Relaxed structures from a DFT study of these cases:
- the reaction Zn(py)* + pyridine(g) → Zn(py)2* (py = pyridine) at a top Zn atom (originally bonded to 5 F) on ZnF2(110)
- the reaction Zn(py)2* + 2 F* → Zn vacancy + ZnF2(py)2(g) (py = pyridine) at a top Zn atom (originally bonded to 5 F) on ZnF2(110)
- the reaction Zn* + 2 F* → Zn vacancy + ZnF2(g) at a top Zn atom (originally bonded to 5 F) on ZnF2(110)
- the reaction Zn* + 2 F* + 2 pyridine(g) → Zn vacancy + ZnF2(py)2(g) (py = pyridine) at a top Zn atom (originally bonded to 5 F) on ZnF2(110)
- the vacancy left by removing a top Zn atom (originally bonded to 5 F) and 2 F on ZnF2(110)
- the etch reaction ZnF2(s) + 2 pyridine(g) → ZnF2(py)2(g) (py = pyridine) of bulk ZnF2 (P42/mnm)
- a top Zn atom (originally bonded to 5 F) carrying 1 py (py = pyridine) on ZnF2(110)
- a top Zn atom (originally bonded to 5 F) carrying 2 py (py = pyridine) on ZnF2(110)

They can include metastable forms and reference structures, such as a clean host or a free molecule. Learned potentials proposed many of the starting structures, and made any amorphous part.

A slab (C10F96H10N2Zn48), relaxed in r2SCAN+rVV10 with the first 40 atoms held:
166
Lattice="13.2354 0 0 6.6177 12.4841 0 0 0 30" pbc="T T F"
F 0.038 0 6
F 6.654 0 6
F 6.655 3.121 6
F 13.273 3.121 6
F 6.655 6.242 6
F 13.272 6.242 6
F 6.656 9.364 6
F 13.272 9.363 6
F 4.474 1.561 6.997
F 11.092 1.561 6.997
F 4.474 4.682 6.997
F 11.091 4.682 6.997
F 4.474 7.803 6.997
F 11.091 7.803 6.997
F 11.091 10.924 6.997
F 17.709 10.924 6.997
Zn 6.56 1.561 7.133
Zn 13.178 1.561 7.133
Zn 6.56 4.682 7.133
Zn 13.178 4.682 7.133
Zn 6.56 7.803 7.133
Zn 13.178 7.803 7.133
Zn 6.56 10.924 7.133
Zn 13.178 10.924 7.133
F 2.024 1.561 7.246
F 8.642 1.561 7.245
F 8.642 4.682 7.246
F 15.259 4.682 7.246
F 8.642 7.803 7.246
F 15.259 7.803 7.245
F 8.642 10.924 7.246
F 15.259 10.924 7.246
Zn 3.267 0 7.312
Zn 9.885 0 7.311
Zn 3.267 3.121 7.311
Zn 9.884 3.121 7.311
Zn 9.884 6.242 7.312
Zn 16.502 6.242 7.311
Zn 9.884 9.363 7.312
Zn 16.502 9.363 7.311
F 6.467 0 8.562
F 13.085 0.001 8.562
F 6.457 3.116 8.556
F 13.095 3.115 8.557
F 6.453 6.243 8.555
F 13.099 6.242 8.558
F 6.457 9.37 8.555
F 13.095 9.37 8.557
F 10.013 0.007 9.264
F 3.388 3.107 9.268
F 10.006 3.17 9.275
F 3.391 6.242 9.264
F 10.017 6.242 9.258
F 10.005 9.316 9.275
F 16.624 9.378 9.267
F 10.013 12.478 9.265
F 1.321 1.556 10.474
F 7.931 1.556 10.456
Zn 9.926 1.588 10.524
F 7.911 4.679 10.479
F 14.56 4.679 10.465
Zn 6.609 6.243 10.547
F 7.911 7.807 10.478
F 14.56 7.806 10.464
Zn 6.613 9.366 10.549
F 7.931 10.929 10.457
Zn 9.926 10.898 10.524
F 14.557 10.929 10.473
Zn 6.613 0.001 10.564
Zn 13.231 0 10.565
Zn 3.307 1.549 10.565
Zn 6.612 3.119 10.55
Zn 13.23 3.119 10.553
Zn 3.304 4.677 10.55
Zn 13.219 6.243 10.556
Zn 16.539 7.808 10.55
Zn 13.23 9.366 10.552
Zn 16.543 10.936 10.564
F 5.291 1.554 10.675
F 11.917 1.556 10.666
F 5.282 4.671 10.654
Zn 9.921 4.741 10.652
F 11.937 4.673 10.68
Zn 9.921 7.745 10.652
F 5.282 7.815 10.654
F 11.937 7.812 10.679
F 11.917 10.929 10.666
F 18.526 10.93 10.675
F 9.851 3.096 11.846
F 9.852 9.389 11.847
F 9.85 0.023 11.851
F 3.233 3.115 11.864
F 9.866 6.243 11.881
F 16.478 6.242 11.851
F 16.467 9.37 11.863
F 9.85 12.462 11.853
F 0.123 0.001 12.586
F 6.74 0.001 12.586
F 6.707 3.097 12.566
F 13.371 3.103 12.571
F 6.585 6.243 12.558
F 13.444 6.243 12.568
F 6.709 9.388 12.565
F 13.37 9.383 12.568
Zn 9.971 0.052 13.793
Zn 3.344 3.107 13.808
Zn 9.963 3.217 13.781
Zn 3.343 6.243 13.791
Zn 9.963 9.271 13.782
Zn 16.579 9.38 13.807
Zn 9.971 12.436 13.795
F 4.586 1.536 13.936
Zn 6.678 4.691 13.924
F 11.23 4.724 13.92
Zn 13.268 4.687 13.93
Zn 6.676 7.796 13.922
F 11.23 7.761 13.92
Zn 13.27 7.799 13.928
F 17.821 10.951 13.933
Zn 6.673 1.567 13.997
F 11.209 1.612 13.955
Zn 13.289 1.56 13.997
F 4.583 4.679 13.96
F 8.709 4.73 13.977
F 4.582 7.807 13.959
F 8.71 7.754 13.977
Zn 6.672 10.921 13.994
F 11.209 10.875 13.956
Zn 13.29 10.928 13.993
F 2.143 1.529 14.111
F 8.756 1.61 14.119
F 15.365 4.681 14.102
F 15.365 7.805 14.1
F 8.756 10.877 14.12
F 15.379 10.958 14.109
Zn 9.986 6.25 14.818
F 6.576 3.147 15.138
F 13.297 3.139 15.142
F 6.571 9.342 15.135
F 13.303 9.349 15.137
F 6.608 0.005 15.16
F 6.689 6.245 15.154
F 13.178 6.244 15.153
F 19.844 12.482 15.16
H 7.918 4.735 16.443
N 9.984 4.793 16.381
N 9.985 7.729 16.382
H 7.919 7.797 16.442
H 12.047 4.725 16.462
H 12.047 7.794 16.463
C 8.823 4.265 16.805
C 11.136 4.259 16.815
C 8.826 8.273 16.79
C 11.138 8.272 16.802
C 11.17 3.148 17.641
C 8.777 3.156 17.631
C 8.782 9.408 17.583
C 11.175 9.408 17.594
H 7.822 9.831 17.845
H 7.816 2.744 17.908
H 12.126 2.73 17.925
H 12.132 9.832 17.864
C 9.97 2.578 18.044
C 9.977 9.994 17.978
H 9.974 10.9 18.572
H 9.965 1.691 18.667

A slab (C10F96H10N2Zn48), relaxed in r2SCAN+rVV10 with the first 40 atoms held:
166
Lattice="13.2354 0 0 6.6177 12.4841 0 0 0 30" pbc="T T F"
F 0.038 0 6
F 6.654 0 6
F 6.655 3.121 6
F 13.273 3.121 6
F 6.655 6.242 6
F 13.272 6.242 6
F 6.656 9.364 6
F 13.272 9.363 6
F 4.474 1.561 6.997
F 11.092 1.561 6.997
F 4.474 4.682 6.997
F 11.091 4.682 6.997
F 4.474 7.803 6.997
F 11.091 7.803 6.997
F 11.091 10.924 6.997
F 17.709 10.924 6.997
Zn 6.56 1.561 7.133
Zn 13.178 1.561 7.133
Zn 6.56 4.682 7.133
Zn 13.178 4.682 7.133
Zn 6.56 7.803 7.133
Zn 13.178 7.803 7.133
Zn 6.56 10.924 7.133
Zn 13.178 10.924 7.133
F 2.024 1.561 7.246
F 8.642 1.561 7.245
F 8.642 4.682 7.246
F 15.259 4.682 7.246
F 8.642 7.803 7.246
F 15.259 7.803 7.245
F 8.642 10.924 7.246
F 15.259 10.924 7.246
Zn 3.267 0 7.312
Zn 9.885 0 7.311
Zn 3.267 3.121 7.311
Zn 9.884 3.121 7.311
Zn 9.884 6.242 7.312
Zn 16.502 6.242 7.311
Zn 9.884 9.363 7.312
Zn 16.502 9.363 7.311
F 6.459 0 8.561
F 13.076 0.004 8.559
F 6.451 3.114 8.559
F 13.092 3.119 8.55
F 6.452 6.245 8.562
F 13.099 6.24 8.557
F 6.451 9.372 8.56
F 13.093 9.364 8.557
F 10.017 0.007 9.262
F 3.397 3.111 9.267
F 10.027 3.17 9.274
F 3.394 6.241 9.265
F 10.045 6.251 9.256
F 10.02 9.311 9.276
F 16.624 9.369 9.268
F 10.032 12.477 9.263
F 1.329 1.542 10.435
F 7.928 1.553 10.443
F 7.92 4.679 10.445
Zn 9.924 1.585 10.519
Zn 13.245 3.109 10.529
Zn 3.318 4.678 10.549
F 14.567 4.684 10.46
Zn 13.226 6.239 10.547
F 7.915 7.821 10.472
F 14.561 7.799 10.468
Zn 13.231 9.367 10.547
F 7.931 10.932 10.453
Zn 9.926 10.896 10.521
F 14.554 10.931 10.458
Zn 6.61 0.004 10.563
Zn 3.314 1.551 10.557
Zn 6.627 3.128 10.559
Zn 9.933 4.741 10.644
Zn 6.631 6.246 10.564
Zn 16.544 7.803 10.554
Zn 6.609 9.367 10.56
Zn 16.539 10.931 10.558
Zn 19.846 12.481 10.56
F 5.298 1.571 10.701
F 11.917 1.561 10.675
F 5.292 4.674 10.677
F 11.957 4.666 10.705
Zn 9.924 7.748 10.674
F 5.283 7.805 10.673
F 11.952 7.803 10.712
F 11.922 10.93 10.669
F 18.519 10.934 10.669
F 9.833 0.018 11.841
F 9.796 3.091 11.838
F 9.872 9.404 11.848
F 9.858 12.472 11.844
F 3.212 3.117 11.862
F 9.836 6.23 11.867
F 16.468 6.236 11.857
F 16.437 9.365 11.862
F 13.468 3.053 12.533
F 0.121 0.005 12.581
F 6.737 -0.001 12.587
F 6.784 3.125 12.585
F 6.658 6.235 12.576
F 13.495 6.234 12.592
F 6.67 9.412 12.57
F 13.404 9.398 12.567
F 11.321 4.59 13.712
Zn 9.98 0.024 13.781
Zn 3.353 3.109 13.801
Zn 9.917 3.172 13.771
Zn 13.347 4.627 13.838
Zn 3.417 6.231 13.79
Zn 9.95 9.282 13.798
Zn 16.545 9.364 13.805
Zn 9.978 12.449 13.783
F 4.605 1.542 13.93
F 11.209 1.604 13.93
F 4.609 4.637 13.931
F 4.565 7.829 13.919
F 11.246 7.763 13.856
Zn 13.259 7.804 13.886
F 17.798 10.945 13.904
Zn 13.291 1.537 13.98
Zn 6.675 1.569 13.991
Zn 6.778 4.718 13.963
Zn 6.679 7.828 13.976
Zn 6.662 10.919 13.999
F 11.206 10.875 13.968
Zn 13.281 10.926 13.998
F 2.159 1.544 14.131
F 8.747 1.544 14.112
F 15.339 7.751 14.143
F 8.621 7.966 14.059
F 8.735 10.948 14.119
F 15.36 10.93 14.139
F 8.829 4.724 14.229
F 15.383 4.715 14.156
F 13.335 3.136 15.102
Zn 10.73 5.96 15.051
F 12.842 6.172 15.131
F 13.263 9.316 15.137
F 6.59 0.001 15.164
F 13.191 0.002 15.169
F 6.682 3.146 15.152
F 6.503 6.251 15.151
F 6.446 9.388 15.173
H 8.716 3.656 16.124
H 11.583 8.632 16.17
N 9.997 7.302 16.364
N 10.661 4.304 16.479
C 10.562 8.515 16.517
C 9.647 3.427 16.63
H 8.321 6.127 16.641
C 8.748 7.107 16.804
H 12.599 4.782 16.988
C 11.804 4.063 17.136
C 9.866 9.579 17.065
H 10.354 10.542 17.144
C 9.761 2.277 17.392
C 7.994 8.124 17.363
H 8.918 1.6 17.45
C 8.55 9.387 17.472
H 6.968 7.93 17.641
H 7.963 10.216 17.847
C 11.987 2.944 17.933
C 10.958 2.024 18.049
H 12.941 2.79 18.42
H 11.086 1.125 18.638

A slab (C10F96H10N2Zn48), relaxed in r2SCAN+rVV10 with the first 40 atoms held:
166
Lattice="13.2354 0 0 6.6177 12.4841 0 0 0 30" pbc="T T F"
F 0.038 0 6
F 6.654 0 6
F 6.655 3.121 6
F 13.273 3.121 6
F 6.655 6.242 6
F 13.272 6.242 6
F 6.656 9.364 6
F 13.272 9.363 6
F 4.474 1.561 6.997
F 11.092 1.561 6.997
F 4.474 4.682 6.997
F 11.091 4.682 6.997
F 4.474 7.803 6.997
F 11.091 7.803 6.997
F 11.091 10.924 6.997
F 17.709 10.924 6.997
Zn 6.56 1.561 7.133
Zn 13.178 1.561 7.133
Zn 6.56 4.682 7.133
Zn 13.178 4.682 7.133
Zn 6.56 7.803 7.133
Zn 13.178 7.803 7.133
Zn 6.56 10.924 7.133
Zn 13.178 10.924 7.133
F 2.024 1.561 7.246
F 8.642 1.561 7.245
F 8.642 4.682 7.246
F 15.259 4.682 7.246
F 8.642 7.803 7.246
F 15.259 7.803 7.245
F 8.642 10.924 7.246
F 15.259 10.924 7.246
Zn 3.267 0 7.312
Zn 9.885 0 7.311
Zn 3.267 3.121 7.311
Zn 9.884 3.121 7.311
Zn 9.884 6.242 7.312
Zn 16.502 6.242 7.311
Zn 9.884 9.363 7.312
Zn 16.502 9.363 7.311
F 13.084 0.003 8.56
F 6.454 3.114 8.558
F 13.096 3.121 8.555
F 6.455 6.242 8.563
F 13.102 6.243 8.559
F 6.454 9.371 8.559
F 13.097 9.364 8.555
F 13.083 12.482 8.559
F 10.013 0.004 9.262
F 3.38 3.112 9.269
F 10.015 3.175 9.273
F 3.382 6.242 9.265
F 10.031 6.243 9.256
F 10.015 9.311 9.274
F 16.614 9.373 9.269
F 10.013 12.481 9.263
F 1.321 1.553 10.465
F 7.929 1.555 10.454
Zn 9.925 1.586 10.514
Zn 13.23 3.115 10.541
F 7.91 4.674 10.48
F 14.556 4.688 10.485
F 7.91 7.812 10.479
F 14.556 7.797 10.486
Zn 13.23 9.37 10.541
F 7.929 10.93 10.455
Zn 9.925 10.9 10.516
F 14.556 10.932 10.466
Zn 6.611 0.005 10.562
Zn 3.305 1.552 10.566
Zn 6.61 3.121 10.559
Zn 3.306 4.678 10.551
Zn 6.617 6.243 10.567
Zn 13.217 6.242 10.556
Zn 16.541 7.806 10.552
Zn 6.61 9.364 10.56
Zn 16.54 10.933 10.566
Zn 19.846 12.48 10.563
F 5.286 1.556 10.671
F 11.919 1.554 10.658
F 5.28 4.674 10.661
Zn 9.92 4.742 10.658
F 11.948 4.677 10.703
Zn 9.92 7.745 10.658
F 5.28 7.811 10.661
F 11.949 7.808 10.703
F 11.919 10.931 10.658
F 18.521 10.929 10.671
F 9.85 0.021 11.846
F 9.864 3.085 11.835
F 9.866 9.401 11.837
F 9.851 12.464 11.847
F 3.217 3.12 11.869
F 9.861 6.244 11.868
F 16.471 6.242 11.855
F 16.452 9.364 11.869
F 0.113 0.001 12.586
F 6.73 0 12.586
F 6.693 3.082 12.573
F 13.392 3.08 12.555
F 6.595 6.243 12.58
F 13.454 6.242 12.623
F 6.693 9.404 12.574
F 13.391 9.404 12.555
Zn 9.977 0.04 13.788
Zn 3.336 3.112 13.812
Zn 9.934 3.189 13.775
Zn 3.4 6.241 13.789
Zn 9.938 9.296 13.778
Zn 16.575 9.373 13.812
Zn 9.977 12.445 13.789
F 4.578 1.532 13.93
F 11.273 4.667 13.907
Zn 13.295 4.65 13.887
F 11.274 7.818 13.911
Zn 13.297 7.832 13.887
F 17.813 10.954 13.926
Zn 13.288 1.543 13.984
Zn 6.664 1.569 14.006
F 11.207 1.62 13.958
F 4.581 4.658 13.955
Zn 6.712 4.683 13.957
F 4.581 7.824 13.954
Zn 6.711 7.801 13.963
Zn 6.665 10.915 14.007
F 11.209 10.866 13.957
Zn 13.29 10.941 13.982
F 2.139 1.542 14.11
F 8.739 1.549 14.127
F 8.683 4.587 14.054
F 15.354 4.721 14.13
F 15.355 7.762 14.128
F 8.678 7.91 14.061
F 8.741 10.937 14.133
F 15.376 10.942 14.109
F 13.361 3.136 15.124
F 13.369 9.347 15.124
F 13.196 0.003 15.17
F 6.523 3.126 15.166
F 6.618 6.238 15.177
Zn 10.772 6.237 15.198
F 12.861 6.241 15.203
F 6.506 9.359 15.165
F 13.197 12.48 15.17
H 8.198 5.014 16.408
N 10.245 4.696 16.5
H 8.174 7.287 16.453
N 10.193 7.76 16.485
H 12.153 8.417 16.589
H 12.244 4.201 16.679
C 8.973 4.344 16.757
C 8.906 8.013 16.783
C 11.236 3.886 16.906
C 11.13 8.65 16.852
C 8.652 3.153 17.385
C 8.515 9.177 17.421
C 10.992 2.675 17.532
H 7.611 2.895 17.517
C 10.812 9.841 17.48
H 7.462 9.355 17.589
H 11.603 10.543 17.713
H 11.826 2.039 17.796
C 9.677 2.297 17.764
C 9.48 10.115 17.761
H 9.451 1.343 18.225
H 9.195 11.051 18.226

A slab (C10F96H10N2Zn48), relaxed in r2SCAN+rVV10 with the first 40 atoms held:
166
Lattice="13.2354 0 0 6.6177 12.4841 0 0 0 30" pbc="T T F"
F 0.038 0 6
F 6.654 0 6
F 6.655 3.121 6
F 13.273 3.121 6
F 6.655 6.242 6
F 13.272 6.242 6
F 6.656 9.364 6
F 13.272 9.363 6
F 4.474 1.561 6.997
F 11.092 1.561 6.997
F 4.474 4.682 6.997
F 11.091 4.682 6.997
F 4.474 7.803 6.997
F 11.091 7.803 6.997
F 11.091 10.924 6.997
F 17.709 10.924 6.997
Zn 6.56 1.561 7.133
Zn 13.178 1.561 7.133
Zn 6.56 4.682 7.133
Zn 13.178 4.682 7.133
Zn 6.56 7.803 7.133
Zn 13.178 7.803 7.133
Zn 6.56 10.924 7.133
Zn 13.178 10.924 7.133
F 2.024 1.561 7.246
F 8.642 1.561 7.245
F 8.642 4.682 7.246
F 15.259 4.682 7.246
F 8.642 7.803 7.246
F 15.259 7.803 7.245
F 8.642 10.924 7.246
F 15.259 10.924 7.246
Zn 3.267 0 7.312
Zn 9.885 0 7.311
Zn 3.267 3.121 7.311
Zn 9.884 3.121 7.311
Zn 9.884 6.242 7.312
Zn 16.502 6.242 7.311
Zn 9.884 9.363 7.312
Zn 16.502 9.363 7.311
F 6.464 0.002 8.565
F 13.081 -0.001 8.563
F 6.451 3.116 8.558
F 13.094 3.114 8.558
F 6.45 6.243 8.557
F 13.095 6.242 8.56
F 6.451 9.368 8.557
F 13.094 9.371 8.559
F 10.024 0.012 9.262
F 3.404 3.112 9.262
F 10.015 3.168 9.276
F 3.405 6.243 9.263
F 10.025 6.242 9.26
F 10.011 9.317 9.276
F 16.64 9.372 9.263
F 10.028 12.473 9.262
F 7.939 1.56 10.448
F 7.927 4.674 10.444
F 7.925 7.812 10.449
F 7.939 10.925 10.448
Zn 3.313 1.543 10.547
F 1.322 1.554 10.458
Zn 9.931 1.596 10.526
F 14.559 4.681 10.461
Zn 6.627 6.241 10.548
F 14.558 7.806 10.462
Zn 9.932 10.89 10.526
F 14.556 10.927 10.464
Zn 16.546 10.942 10.547
Zn 0.001 -0.001 10.564
Zn 6.619 0.002 10.567
Zn 6.622 3.123 10.554
Zn 13.238 3.121 10.556
Zn 3.31 4.677 10.552
Zn 9.926 4.749 10.649
Zn 13.216 6.243 10.559
Zn 9.923 7.736 10.648
Zn 16.545 7.808 10.552
Zn 6.619 9.363 10.55
Zn 13.235 9.363 10.56
F 5.301 1.56 10.693
F 11.919 1.56 10.681
F 5.294 4.676 10.685
F 11.932 4.666 10.677
F 5.293 7.807 10.686
F 11.93 7.818 10.674
F 11.92 10.926 10.681
F 18.534 10.928 10.688
F 9.844 0.028 11.84
F 3.21 3.097 11.833
F 16.446 6.242 11.839
F 16.445 9.388 11.833
F 9.845 12.457 11.841
F 9.839 3.116 11.858
F 9.865 6.242 11.91
F 9.857 9.369 11.858
F 6.771 6.234 12.547
F 0.153 0.001 12.581
F 6.77 0 12.583
F 6.789 3.111 12.573
F 13.369 3.113 12.579
F 13.348 6.25 12.563
F 6.776 9.382 12.566
F 13.352 9.363 12.589
Zn 9.979 0.041 13.781
Zn 3.363 3.093 13.773
Zn 9.989 3.193 13.78
F 4.601 4.651 13.819
Zn 3.37 6.242 13.782
F 4.602 7.831 13.807
Zn 9.991 9.292 13.781
Zn 16.601 9.391 13.774
Zn 9.983 12.443 13.781
F 4.609 1.533 13.895
F 11.228 1.59 13.931
Zn 6.686 4.684 13.941
Zn 6.683 7.801 13.925
F 11.228 10.892 13.93
F 17.841 10.955 13.897
Zn 6.693 1.567 13.995
Zn 13.307 1.556 13.997
Zn 13.295 4.679 13.955
Zn 13.296 7.804 13.972
Zn 6.692 10.92 13.991
Zn 13.306 10.925 14.005
F 2.159 1.525 14.113
F 8.776 1.601 14.133
F 11.23 4.676 14.085
F 15.407 4.653 14.073
F 15.41 7.832 14.083
F 8.777 10.885 14.137
F 15.391 10.956 14.11
F 8.736 7.819 14.175
F 11.214 7.802 14.173
F 8.752 4.669 14.258
Zn 9.945 6.246 14.949
F 6.581 3.139 15.148
F 6.347 6.246 15.06
F 13.525 6.238 15.098
F 6.571 9.348 15.138
F 6.615 0.008 15.154
F 13.284 3.12 15.158
F 13.278 9.361 15.169
F 6.617 12.477 15.154
H 11.377 4.071 16.518
N 11.311 6.135 16.534
N 8.546 6.351 16.568
H 11.451 8.193 16.641
H 8.471 8.415 16.556
H 8.416 4.293 16.675
C 11.72 4.962 17.027
C 8.088 5.223 17.122
C 11.762 7.261 17.098
C 8.12 7.52 17.055
C 12.591 4.87 18.099
C 7.225 7.609 18.107
C 7.193 5.222 18.178
C 12.631 7.257 18.172
H 12.911 3.895 18.44
H 6.894 8.582 18.442
H 6.837 4.28 18.572
H 12.983 8.197 18.576
C 13.054 6.038 18.684
C 6.752 6.438 18.68
H 13.745 6.001 19.517
H 6.04 6.471 19.495
